Relaxed structures from a DFT study of Ir(PF3) adsorbed on Al/Ir-terminated IrAl(110)

They can include metastable forms and reference structures, such as a clean host or a free molecule. Learned potentials proposed many of the starting structures, and made any amorphous part.

A slab (Al32F3Ir33P), relaxed in rev-vdW-DF2 with the first 32 atoms held:
69
Lattice="10.4141 0 0 -3.4714 9.8185 0 0 0 25" pbc="T T F"
Ir 0.868 1.227 6
Al 3.471 1.227 6
Ir 6.075 1.227 6
Al 8.678 1.227 6
Al 0 3.682 6
Ir 2.603 3.682 6
Al 5.207 3.682 6
Ir 7.81 3.682 6
Ir -0.868 6.136 6
Al 1.736 6.136 6
Ir 4.339 6.136 6
Al 6.943 6.136 6
Al -1.736 8.591 6
Ir 0.868 8.591 6
Al 3.471 8.591 6
Ir 6.075 8.591 6
Al 0 0 8.126
Ir 2.603 0 8.126
Al 5.207 0 8.126
Ir 7.81 0 8.126
Ir -0.868 2.455 8.126
Al 1.736 2.455 8.126
Ir 4.339 2.455 8.126
Al 6.943 2.455 8.126
Al -1.736 4.909 8.126
Ir 0.868 4.909 8.126
Al 3.471 4.909 8.126
Ir 6.075 4.909 8.126
Ir -2.603 7.364 8.126
Al 0 7.364 8.126
Ir 2.603 7.364 8.126
Al 5.207 7.364 8.126
Ir 0.856 1.236 10.209
Ir 6.069 1.23 10.195
Ir 2.601 3.691 10.195
Ir 7.831 3.667 10.209
Ir -0.872 6.141 10.195
Ir 4.338 6.137 10.194
Al 1.736 6.16 10.249
Ir 0.847 8.606 10.197
Al 3.449 8.583 10.25
Ir 6.066 8.59 10.196
Al 3.461 1.226 10.308
Al 8.674 1.23 10.302
Al -0.004 3.685 10.302
Al 5.215 3.686 10.258
Al 6.942 6.128 10.258
Al -1.738 8.601 10.308
Ir 2.568 0.025 12.341
Ir 4.381 2.5 12.275
Ir 9.529 2.467 12.328
Ir 6.08 4.906 12.267
Ir 0.879 5.012 12.258
Ir 7.782 7.31 12.275
Ir 2.583 7.379 12.274
Ir 4.247 9.774 12.259
Al 5.135 0.003 12.533
Al 6.96 2.454 12.497
Al 1.839 2.66 12.48
Al -1.729 4.893 12.497
Al 3.5 4.965 12.542
Al 5.164 7.318 12.542
Al -0.027 7.431 12.533
Al 6.784 9.654 12.48
Ir 0.909 1.2 14.1
P -0.371 2.112 15.607
F 8.509 1.734 15.719
F -0.539 3.684 15.701
F 0 1.868 17.128

A slab (Al32F3Ir33P), relaxed in rev-vdW-DF2 with the first 32 atoms held:
69
Lattice="10.4141 0 0 -3.4714 9.8185 0 0 0 25" pbc="T T F"
Ir 0.868 1.227 6
Al 3.471 1.227 6
Ir 6.075 1.227 6
Al 8.678 1.227 6
Al 0 3.682 6
Ir 2.603 3.682 6
Al 5.207 3.682 6
Ir 7.81 3.682 6
Ir -0.868 6.136 6
Al 1.736 6.136 6
Ir 4.339 6.136 6
Al 6.943 6.136 6
Al -1.736 8.591 6
Ir 0.868 8.591 6
Al 3.471 8.591 6
Ir 6.075 8.591 6
Al 0 0 8.126
Ir 2.603 0 8.126
Al 5.207 0 8.126
Ir 7.81 0 8.126
Ir -0.868 2.455 8.126
Al 1.736 2.455 8.126
Ir 4.339 2.455 8.126
Al 6.943 2.455 8.126
Al -1.736 4.909 8.126
Ir 0.868 4.909 8.126
Al 3.471 4.909 8.126
Ir 6.075 4.909 8.126
Ir -2.603 7.364 8.126
Al 0 7.364 8.126
Ir 2.603 7.364 8.126
Al 5.207 7.364 8.126
Ir 0.889 1.212 10.209
Ir 6.073 1.236 10.195
Ir 2.599 3.686 10.195
Al 5.208 3.705 10.25
Ir 7.81 3.682 10.194
Ir -0.877 6.135 10.195
Al 6.921 6.128 10.25
Ir 4.319 6.151 10.197
Ir 0.857 8.599 10.209
Ir 6.069 8.594 10.195
Al 3.468 1.23 10.303
Al 8.687 1.231 10.258
Al -0.001 3.672 10.258
Al 1.733 6.146 10.308
Al -1.739 8.593 10.303
Al 3.461 8.59 10.308
Ir 2.586 0.011 12.328
Ir 7.853 0.045 12.275
Ir -0.863 2.451 12.267
Ir 4.351 2.556 12.258
Ir 0.839 4.854 12.275
Ir 6.054 4.923 12.274
Ir 7.718 7.319 12.258
Ir 2.569 7.388 12.341
Al 5.311 0.204 12.479
Al 1.743 2.438 12.497
Al 6.972 2.51 12.542
Al 8.636 4.863 12.542
Al 3.445 4.975 12.533
Al -0.158 7.197 12.479
Al 5.135 7.366 12.533
Al -3.454 9.817 12.497
Ir 0.907 8.563 14.099
P -0.381 9.471 15.6
F 2.924 1.225 15.695
F -1.916 9.094 15.699
F -0.023 9.224 17.125

A slab (Al32F3Ir33P), relaxed in rev-vdW-DF2 with the first 32 atoms held:
69
Lattice="10.4141 0 0 -3.4714 9.8185 0 0 0 25" pbc="T T F"
Ir 0.868 1.227 6
Al 3.471 1.227 6
Ir 6.075 1.227 6
Al 8.678 1.227 6
Al 0 3.682 6
Ir 2.603 3.682 6
Al 5.207 3.682 6
Ir 7.81 3.682 6
Ir -0.868 6.136 6
Al 1.736 6.136 6
Ir 4.339 6.136 6
Al 6.943 6.136 6
Al -1.736 8.591 6
Ir 0.868 8.591 6
Al 3.471 8.591 6
Ir 6.075 8.591 6
Al 0 0 8.126
Ir 2.603 0 8.126
Al 5.207 0 8.126
Ir 7.81 0 8.126
Ir -0.868 2.455 8.126
Al 1.736 2.455 8.126
Ir 4.339 2.455 8.126
Al 6.943 2.455 8.126
Al -1.736 4.909 8.126
Ir 0.868 4.909 8.126
Al 3.471 4.909 8.126
Ir 6.075 4.909 8.126
Ir -2.603 7.364 8.126
Al 0 7.364 8.126
Ir 2.603 7.364 8.126
Al 5.207 7.364 8.126
Ir 0.889 1.212 10.209
Ir 6.073 1.236 10.195
Ir 2.599 3.686 10.195
Al 5.208 3.705 10.25
Ir 7.81 3.683 10.194
Ir -0.877 6.135 10.195
Al 6.921 6.128 10.25
Ir 4.319 6.151 10.197
Ir 0.857 8.599 10.209
Ir 6.069 8.594 10.195
Al 3.468 1.23 10.303
Al 8.687 1.231 10.258
Al -0.001 3.673 10.259
Al 1.733 6.147 10.308
Al -1.739 8.594 10.303
Al 3.461 8.59 10.308
Ir 2.586 0.012 12.328
Ir 7.853 0.045 12.275
Ir -0.863 2.451 12.267
Ir 4.351 2.556 12.258
Ir 0.839 4.854 12.275
Ir 6.054 4.924 12.274
Ir 7.718 7.319 12.258
Ir 2.568 7.388 12.341
Al 5.311 0.204 12.479
Al 1.743 2.439 12.497
Al 6.972 2.51 12.542
Al 8.636 4.863 12.542
Al 3.445 4.976 12.533
Al -0.158 7.198 12.479
Al 5.135 7.367 12.533
Al -3.454 9.817 12.497
Ir 0.907 8.563 14.099
P -0.379 9.475 15.6
F 2.942 1.23 15.701
F -1.919 9.114 15.69
F -0.032 9.216 17.124

A slab (Al32F3Ir33P), relaxed in rev-vdW-DF2 with the first 32 atoms held:
69
Lattice="10.4141 0 0 -3.4714 9.8185 0 0 0 25" pbc="T T F"
Ir 0.868 1.227 6
Al 3.471 1.227 6
Ir 6.075 1.227 6
Al 8.678 1.227 6
Al 0 3.682 6
Ir 2.603 3.682 6
Al 5.207 3.682 6
Ir 7.81 3.682 6
Ir -0.868 6.136 6
Al 1.736 6.136 6
Ir 4.339 6.136 6
Al 6.943 6.136 6
Al -1.736 8.591 6
Ir 0.868 8.591 6
Al 3.471 8.591 6
Ir 6.075 8.591 6
Al 0 0 8.126
Ir 2.603 0 8.126
Al 5.207 0 8.126
Ir 7.81 0 8.126
Ir -0.868 2.455 8.126
Al 1.736 2.455 8.126
Ir 4.339 2.455 8.126
Al 6.943 2.455 8.126
Al -1.736 4.909 8.126
Ir 0.868 4.909 8.126
Al 3.471 4.909 8.126
Ir 6.075 4.909 8.126
Ir -2.603 7.364 8.126
Al 0 7.364 8.126
Ir 2.603 7.364 8.126
Al 5.207 7.364 8.126
Ir 6.064 1.223 10.192
Al 8.655 1.196 10.24
Ir 0.84 1.253 10.235
Ir 2.572 3.698 10.236
Ir 7.824 3.657 10.205
Ir -0.844 6.134 10.205
Ir 4.348 6.135 10.195
Al 1.757 6.168 10.239
Ir 0.868 8.602 10.192
Ir 6.078 8.582 10.195
Al 3.458 1.237 10.275
Al -0.004 3.688 10.336
Al 5.207 3.686 10.259
Al 6.958 6.125 10.272
Al -1.739 8.591 10.259
Al 3.47 8.59 10.262
Ir 9.416 2.397 12.327
Ir 4.368 2.47 12.267
Ir 6.08 4.902 12.271
Ir 0.884 5.057 12.328
Ir -2.596 7.364 12.271
Ir 2.618 7.379 12.267
Ir -0.874 9.79 12.266
Ir 4.327 9.795 12.264
Al 5.2 0.002 12.524
Al 6.901 2.442 12.537
Al 3.506 4.93 12.519
Al 8.652 4.936 12.528
Al -0.002 7.411 12.547
Al 5.213 7.357 12.527
Al 6.934 9.781 12.507
Al 1.856 2.378 12.588
Ir 0.357 3.412 14.178
P 1.062 2.712 16.089
F 1.154 1.153 16.319
F 2.533 3.084 16.522
F 0.337 3.085 17.442

A slab (Al32F3Ir33P), relaxed in rev-vdW-DF2 with the first 32 atoms held:
69
Lattice="10.4141 0 0 -3.4714 9.8185 0 0 0 25" pbc="T T F"
Ir 0.868 1.227 6
Al 3.471 1.227 6
Ir 6.075 1.227 6
Al 8.678 1.227 6
Al 0 3.682 6
Ir 2.603 3.682 6
Al 5.207 3.682 6
Ir 7.81 3.682 6
Ir -0.868 6.136 6
Al 1.736 6.136 6
Ir 4.339 6.136 6
Al 6.943 6.136 6
Al -1.736 8.591 6
Ir 0.868 8.591 6
Al 3.471 8.591 6
Ir 6.075 8.591 6
Al 0 0 8.126
Ir 2.603 0 8.126
Al 5.207 0 8.126
Ir 7.81 0 8.126
Ir -0.868 2.455 8.126
Al 1.736 2.455 8.126
Ir 4.339 2.455 8.126
Al 6.943 2.455 8.126
Al -1.736 4.909 8.126
Ir 0.868 4.909 8.126
Al 3.471 4.909 8.126
Ir 6.075 4.909 8.126
Ir -2.603 7.364 8.126
Al 0 7.364 8.126
Ir 2.603 7.364 8.126
Al 5.207 7.364 8.126
Ir 0.839 1.248 10.217
Ir 6.072 1.231 10.196
Ir 7.859 3.648 10.235
Ir 2.606 3.691 10.2
Ir -0.873 6.138 10.196
Ir 4.336 6.139 10.195
Al 1.737 6.163 10.248
Ir 0.836 8.614 10.206
Al 3.446 8.581 10.248
Ir 6.066 8.586 10.2
Al 3.466 1.243 10.286
Al 8.674 1.203 10.295
Al 0.022 3.694 10.295
Al 5.22 3.69 10.259
Al 6.94 6.121 10.258
Al -1.752 8.591 10.286
Ir 2.551 0.037 12.296
Ir 4.379 2.498 12.269
Ir 6.08 4.906 12.266
Ir 0.889 5.009 12.258
Ir 7.783 7.311 12.269
Ir 2.578 7.381 12.272
Ir 4.252 9.766 12.258
Ir 9.533 2.462 12.414
Al 5.131 0.003 12.526
Al 6.94 2.452 12.492
Al 1.845 2.64 12.501
Al -1.733 4.912 12.492
Al -0.028 7.434 12.526
Al 6.804 9.653 12.5
Al 3.501 4.963 12.554
Al 5.165 7.318 12.554
Ir 1.022 1.118 14.166
P -0.789 2.393 14.737
F 8.213 1.898 15.282
F -0.8 3.887 15.288
F -0.05 1.867 16.179
